Relaxed structures from a DFT study of interstitial O in amorphous In-Ga-Zn oxide (In:Ga:Zn = 3:1:2)

They can include metastable forms and reference structures, such as a clean host or a free molecule. Learned potentials proposed many of the starting structures, and made any amorphous part.

A periodic cell (Ga12In36O97Zn24, charge -2), relaxed in HSE06:
169
Lattice="12.8635 0 0 0 12.8635 0 0 0 12.8635" pbc="T T T"
In 9.88 7.831 0.085
Ga 11.982 10.003 0.158
In 3.655 12.319 0.213
Zn 3.066 5.827 0.289
O 12.013 8.043 0.346
Zn 4.128 8.82 0.259
O 10.096 9.838 0.264
O 6.402 1.471 0.393
In 12.742 4.633 0.405
O 6.083 8.879 0.355
O 10.885 3.364 0.513
O 1.361 3.291 0.727
O 4.391 4.14 0.728
O 1.203 6.398 0.74
O 3.009 10.357 0.835
O 3.461 1.325 1.048
Zn 8.258 1.391 1.232
In 6.852 10.696 1.242
O 7.897 3.509 1.325
In 6.319 6.897 1.258
O 4.194 7.12 1.263
In 9.588 4.803 1.413
O 8.443 12.076 1.428
O 8.492 6.88 1.506
O 0.097 0.664 1.609
O 5.241 11.961 1.62
Zn 11.544 2.029 1.729
O 0.016 10.505 1.719
Zn 1.794 1.89 1.976
O 11.551 5.51 2.009
In 5.339 1.096 2.225
In 12.693 7.338 2.217
Ga 1.766 10.208 2.182
Ga 4.433 4.4 2.514
O 9.884 1.133 2.559
O 7.666 9.451 2.688
O 6.064 5.377 2.839
O 10.646 8.195 2.823
O 1.733 8.524 2.926
Ga 8.827 8.036 2.959
Ga 9.218 12.275 3.034
O 2.941 5.245 3.089
In 3.399 7.257 3.223
O 4.884 2.833 3.328
In 12.628 12.223 3.273
O 7.148 1.451 3.383
O 12.037 2.91 3.415
In 7.334 3.556 3.377
O 9.457 4.064 3.491
O 1.755 11.568 3.458
O 10.751 11.482 3.619
O 2.062 2.105 3.825
In 11.442 4.993 4.136
O 0.197 6.598 4.123
O 5.151 7.808 4.101
Zn 10.955 9.583 4.097
O 7.977 11.829 4.328
In 10.332 2.095 4.404
O 8.038 7.33 4.421
Zn 7.364 9.957 4.549
Zn 1.728 5.243 4.707
Ga 0.536 2.341 4.761
Zn 3.614 2.707 4.832
O 12.393 0.7 4.913
In 6.383 6.225 4.918
Ga 2.649 11.586 5.076
O 4.109 12.637 5.052
Zn 7.409 0.61 5.168
In 1.13 8.283 5.237
O 9.322 9.651 5.246
O 12.524 9.692 5.195
O 6.775 4.16 5.264
O 2.781 7.021 5.346
O 0.172 4.191 5.353
O 10.399 6.171 5.559
O 2.767 9.79 5.589
O 9.34 0.83 5.716
Zn 9.526 11.616 5.776
O 2.902 4.234 5.898
In 4.406 8.52 6.007
O 6.201 9.595 6.024
O 10.584 3.307 6.078
In 8.993 7.866 6.237
O 1.138 2.012 6.604
O 4.492 2.347 6.566
O 5.27 6.64 6.705
O 1.749 11.97 6.694
O 7.934 6.129 6.795
Zn 11.685 6.722 6.826
Zn 3.526 5.766 6.897
In 4.492 0.268 6.996
O 6.637 0.831 6.993
In 6.378 3.116 6.992
In 9.44 4.769 7.036
Zn 11.858 9.84 7.001
In 0.016 0.201 7.131
O 0.524 7.398 7.108
O 11.168 11.674 7.151
In 12.41 3.548 7.266
Zn 9.835 1.712 7.477
O 10.603 8.367 7.515
O 8.401 11.398 7.462
In 2.694 2.971 7.725
O 8.403 3.079 7.803
In 6.721 10.176 7.895
In 2.456 10.414 7.918
O 4.556 11.253 7.94
O 11.308 5.193 8.021
O 3.472 8.589 7.986
O 11.715 1.706 8.054
O 7.784 8.421 8.307
In 6.641 6.492 8.352
O 0.404 9.809 8.499
Ga 9.909 11.674 8.539
Ga 7.477 0.172 8.581
O 3.269 4.824 8.591
O 3.482 1.111 8.708
O 6.213 4.337 8.703
Ga 0.298 7.982 8.834
O 0.885 3.611 8.882
O 9.273 0.474 8.998
In 9.679 8.354 9.449
O 6.654 11.591 9.409
O 0.308 12.673 9.367
O 9.088 6.099 9.455
Zn 7.557 3.14 9.601
O 1.605 7.158 9.826
O 10.379 10.47 9.82
O 6.736 1.348 9.871
Zn 1.663 5.109 9.915
O 11.674 7.553 9.942
In 3.784 7.97 9.933
Ga 4.791 11.241 9.885
In 12.773 2.026 9.975
O 5.353 6.623 9.953
Zn 12.398 10.931 10.04
O 2.844 11.048 9.955
Zn 2.158 0.104 10.091
Zn 4.775 1.479 10.101
O 10.992 3.375 10.144
Zn 4.599 4.775 10.058
In 11.093 5.442 10.145
O 5.279 9.5 10.317
O 1.914 1.882 10.873
O 4.864 3.084 11.139
O 8.143 3.668 11.329
O 12.836 5.411 11.334
In 8.117 5.877 11.251
O 8.49 8.132 11.279
O 4.76 12.576 11.267
O 2.93 5.021 11.412
Zn 6.902 9.337 11.367
O 0.224 9.645 11.479
In 10.04 2.445 11.642
Zn 2.035 10.307 11.626
Zn 6.829 0.24 11.662
O 2.829 8.434 11.745
O 12.017 1.47 11.809
In 0.687 7.454 11.766
O 7.441 11.159 12.05
O 8.917 0.836 12.198
O 1.689 12.25 12.201
In 2.979 3.013 12.253
O 9.965 5.837 12.3
O 11.611 11.735 12.3
In 9.481 11.683 12.391
O 6.541 5.66 12.489
Ga 0.061 0.137 12.639
In 6.329 3.533 12.656
